Relaxed surfaces of CdAl2Te4 (I-42m)

Miller indices refer to the conventional cell with roughly a = 5.9 Å, c = 12.2 Å. A slab's termination, or an adsorbate's site, needn't be the most stable one. Unless it was free, the lattice is the bulk crystal's, which may come from another functional.

A (001) slab (12 Al, 6 Cd and 24 Te atoms), relaxed in r2SCAN+rVV10:
42
Lattice="5.8838 0 0 0 11.7677 0 0 0 32.8269" pbc="T T F"
Cd 0.002 0.002 8.187
Te 4.019 1.861 8.447
Te 1.464 4.432 8.379
Te 4.417 7.332 8.378
Te 1.866 9.907 8.447
Al 0.008 3.126 10.039
Al 2.941 5.882 9.972
Al 5.875 8.64 10.034
Al 2.943 0.001 10.08
Te 1.244 1.327 11.593
Te 4.645 10.443 11.589
Te 4.53 4.617 11.693
Te 1.35 7.147 11.69
Cd 2.923 2.93 13.219
Cd 2.962 8.838 13.202
Te 4.567 1.303 14.812
Te 1.296 4.563 14.821
Te 4.577 7.207 14.816
Te 1.329 10.463 14.807
Al 5.876 2.935 16.422
Al 2.934 5.891 16.405
Al 0.009 8.833 16.407
Al 2.951 11.76 16.42
Te 1.635 1.619 18.01
Te 4.238 4.263 18.006
Te 1.625 7.522 18.015
Te 4.271 10.131 18.02
Cd 5.865 5.896 19.607
Cd 0.02 11.755 19.625
Te 4.292 1.679 21.136
Te 1.588 4.208 21.133
Te 4.186 7.499 21.234
Te 1.703 10.151 21.238
Al 0.001 8.825 22.746
Al 2.933 0.186 22.793
Al 2.95 5.7 22.788
Al 5.883 2.944 22.855
Te 1.476 1.494 24.449
Te 4.405 4.394 24.448
Te 1.077 6.964 24.38
Te 4.808 10.686 24.38
Cd 2.944 8.824 24.64

A (103) slab (8 Al, 4 Cd and 16 Te atoms), relaxed in r2SCAN+rVV10:
28
Lattice="5.8838 0 0 -2.9419 10.7566 0 0 0 26.8346" pbc="T T F"
Te 1.417 4.396 6.828
Te 1.637 8.635 6.954
Al 2.579 6.462 7.754
Te 4.206 2.162 8.53
Cd 2.649 10.489 8.621
Al 0.044 4.124 8.991
Te -1.235 6.442 9.36
Te -1.235 10.236 10.506
Al 2.954 1.79 10.813
Te 1.312 3.77 11.308
Cd 3.102 5.914 11.65
Te 1.389 8.116 12.014
Al 3.014 10.105 12.579
Te 4.617 1.599 12.874
Te -1.266 5.431 13.96
Al 0.073 7.682 14.255
Te -1.552 9.671 14.821
Cd 3.102 1.116 15.184
Te 1.312 3.26 15.526
Al 2.954 5.24 16.022
Te 1.707 7.55 16.329
Te 4.649 0.588 17.475
Al 0.044 2.906 17.844
Cd -0.293 7.298 18.214
Te 4.206 4.869 18.305
Al 2.579 0.568 19.08
Te -1.305 9.152 19.881
Te 1.417 2.634 20.006

A (001) slab (16 Al, 8 Cd and 32 Te atoms), relaxed in r2SCAN+rVV10 with the first 18 atoms held:
56
Lattice="5.8838 0 0 0 11.7677 0 0 0 38.9758" pbc="T T F"
Al 2.942 0 16.413
Al 0 2.942 16.413
Al 2.942 5.884 16.413
Al 0 8.826 16.413
Te 1.652 1.652 17.98
Te 4.232 4.232 17.98
Te 1.652 7.535 17.98
Te 4.232 10.116 17.98
Cd 0 0 19.488
Cd 0 5.884 19.488
Te 4.232 1.652 20.996
Te 1.652 4.232 20.996
Te 4.232 7.535 20.996
Te 1.652 10.116 20.996
Al 2.942 0 22.562
Al 0 2.942 22.562
Al 2.942 5.884 22.562
Al 0 8.826 22.562
Cd 0.001 0.001 8.204
Te 4.018 1.862 8.45
Te 1.466 4.435 8.383
Te 4.417 7.332 8.383
Te 1.865 9.906 8.449
Al 0.01 3.129 10.041
Al 2.942 5.883 9.979
Al 5.874 8.638 10.039
Al 2.942 0 10.084
Te 1.242 1.327 11.595
Te 4.642 10.441 11.594
Te 4.531 4.617 11.698
Te 1.352 7.15 11.697
Cd 2.923 2.927 13.219
Cd 2.96 8.84 13.218
Te 4.57 1.302 14.808
Te 1.301 4.572 14.815
Te 4.582 7.197 14.815
Te 1.314 10.465 14.808
Te 1.301 1.312 24.161
Te 4.57 4.581 24.168
Te 1.314 7.187 24.168
Te 4.582 10.455 24.161
Cd 2.923 2.957 25.756
Cd 2.96 8.811 25.758
Te 4.531 1.267 27.278
Te 1.352 10.501 27.279
Te 1.242 4.557 27.381
Te 4.642 7.211 27.382
Al 0.01 2.755 28.935
Al 2.942 5.884 28.892
Al 5.874 9.014 28.937
Al 2.942 0.001 28.997
Te 4.018 4.022 30.526
Te 1.865 7.745 30.527
Te 1.466 1.449 30.592
Te 4.417 10.32 30.593
Cd 0.001 5.883 30.772
